Relaxed structures: Fm-3m Ac(100) on Pnnm RuP2(101)

2 cells of Ac(100) on 1 of RuP2(101), with [010] along [10-1]; the film is strained by +4.1% and +3.7% in the plane and −8.3% along its normal. The learned potential PET-MAD placed the film on the substrate, for up to three pairs of terminations. DFT then relaxed up to 6 Å on each side of the interface, with the rest of the substrate held and the rest of the film rigid, and the same atoms of each slab alone.

The interface (10 Ac, 36 P and 18 Ru atoms), relaxed in r2SCAN+rVV10:
64
Lattice="5.8654 0 0 0 5.8914 0 0 0 46.08" pbc="T T F"
P 4.821 3.719 6.565
P 1.887 5.123 6.56
Ru 2.664 3.01 6.97
Ru 5.599 5.83 6.968
P 3.401 0.756 7.076
P 0.467 2.193 7.077
P 3.39 3.682 8.969
P 0.46 5.158 8.97
Ru 4.109 0.007 9.395
Ru 1.174 2.941 9.395
P 1.914 0.751 9.768
P 4.843 2.196 9.77
P 1.951 3.69 11.466
P 4.884 5.147 11.466
Ru 2.672 0 11.874
Ru 5.605 2.946 11.874
P 0.46 0.744 12.282
P 3.392 2.201 12.282
P 0.528 3.69 13.98
P 3.461 5.147 13.98
Ru 1.249 0 14.388
Ru 4.182 2.946 14.388
P 4.902 0.744 14.796
P 1.97 2.201 14.796
P 4.971 3.69 16.495
P 2.038 5.147 16.495
Ru 5.692 0 16.902
Ru 2.759 2.946 16.902
P 3.479 0.744 17.31
P 0.547 2.201 17.31
P 3.548 3.69 19.009
P 0.615 5.147 19.009
Ru 4.269 0 19.416
Ru 1.336 2.946 19.416
P 2.057 0.744 19.824
P 4.989 2.201 19.824
P 2.125 3.69 21.523
P 5.058 5.147 21.523
Ru 2.846 0 21.931
Ru 5.779 2.946 21.931
P 0.634 0.744 22.338
P 3.566 2.201 22.338
P 0.716 3.701 24.013
P 3.632 5.155 24.031
Ru 4.357 2.957 24.436
Ru 1.445 0.003 24.454
P 5.08 0.751 24.852
P 2.146 2.196 24.856
P 5.055 3.76 26.482
P 2.1 5.118 26.69
Ru 5.781 0.034 26.9
Ru 2.842 2.917 26.916
P 0.619 2.308 27.34
P 3.661 0.707 27.573
Ac 4.389 3.859 29.326
Ac 1.449 0.793 29.623
Ac 4.292 0.829 32.542
Ac 1.332 3.749 32.535
Ac 1.339 0.805 35.154
Ac 4.272 3.75 35.154
Ac 4.265 0.814 37.721
Ac 1.332 3.759 37.721
Ac 1.326 0.818 40.216
Ac 4.259 3.763 40.216

The slab of Pnnm RuP2(101) alone (36 P and 18 Ru atoms), relaxed in r2SCAN+rVV10:
54
Lattice="5.8654 0 0 0 5.8914 0 0 0 34.56" pbc="T T F"
P 4.821 3.719 6.945
P 1.887 5.123 6.94
Ru 2.664 3.01 7.35
Ru 5.599 5.83 7.348
P 3.401 0.756 7.455
P 0.467 2.193 7.457
P 3.39 3.682 9.349
P 0.46 5.158 9.349
Ru 4.109 0.007 9.774
Ru 1.174 2.941 9.775
P 1.914 0.751 10.148
P 4.843 2.196 10.149
P 1.951 3.69 11.846
P 4.884 5.147 11.846
Ru 2.672 0 12.254
Ru 5.605 2.946 12.254
P 0.46 0.744 12.661
P 3.392 2.201 12.661
P 0.528 3.69 14.36
P 3.461 5.147 14.36
Ru 1.249 0 14.768
Ru 4.182 2.946 14.768
P 4.902 0.744 15.176
P 1.97 2.201 15.176
P 4.971 3.69 16.874
P 2.038 5.147 16.874
Ru 5.692 0 17.282
Ru 2.759 2.946 17.282
P 3.479 0.744 17.69
P 0.547 2.201 17.69
P 3.548 3.69 19.389
P 0.615 5.147 19.389
Ru 4.269 0 19.796
Ru 1.336 2.946 19.796
P 2.057 0.744 20.204
P 4.989 2.201 20.204
P 2.125 3.69 21.903
P 5.058 5.147 21.903
Ru 2.846 0 22.31
Ru 5.779 2.946 22.31
P 0.634 0.744 22.718
P 3.566 2.201 22.718
P 0.692 3.696 24.41
P 3.625 5.142 24.41
Ru 4.359 2.958 24.822
Ru 1.426 5.879 24.823
P 5.068 0.747 25.22
P 2.135 2.199 25.22
P 5.031 3.706 27.033
P 2.099 5.132 27.033
Ru 5.754 0.066 27.268
Ru 2.821 2.88 27.268
P 3.601 0.773 27.622
P 0.667 2.173 27.622

The strained slab of Fm-3m Ac(100) alone (10 Ac atoms), relaxed in r2SCAN+rVV10:
10
Lattice="5.8654 0 0 0 5.8914 0 0 0 24" pbc="T T F"
Ac 1.394 0.96 6.865
Ac 4.327 3.905 6.864
Ac 4.327 0.96 9.395
Ac 1.395 3.904 9.394
Ac 1.398 0.957 11.989
Ac 4.33 3.902 11.989
Ac 4.323 0.966 14.556
Ac 1.39 3.911 14.556
Ac 1.385 0.97 17.051
Ac 4.317 3.915 17.051
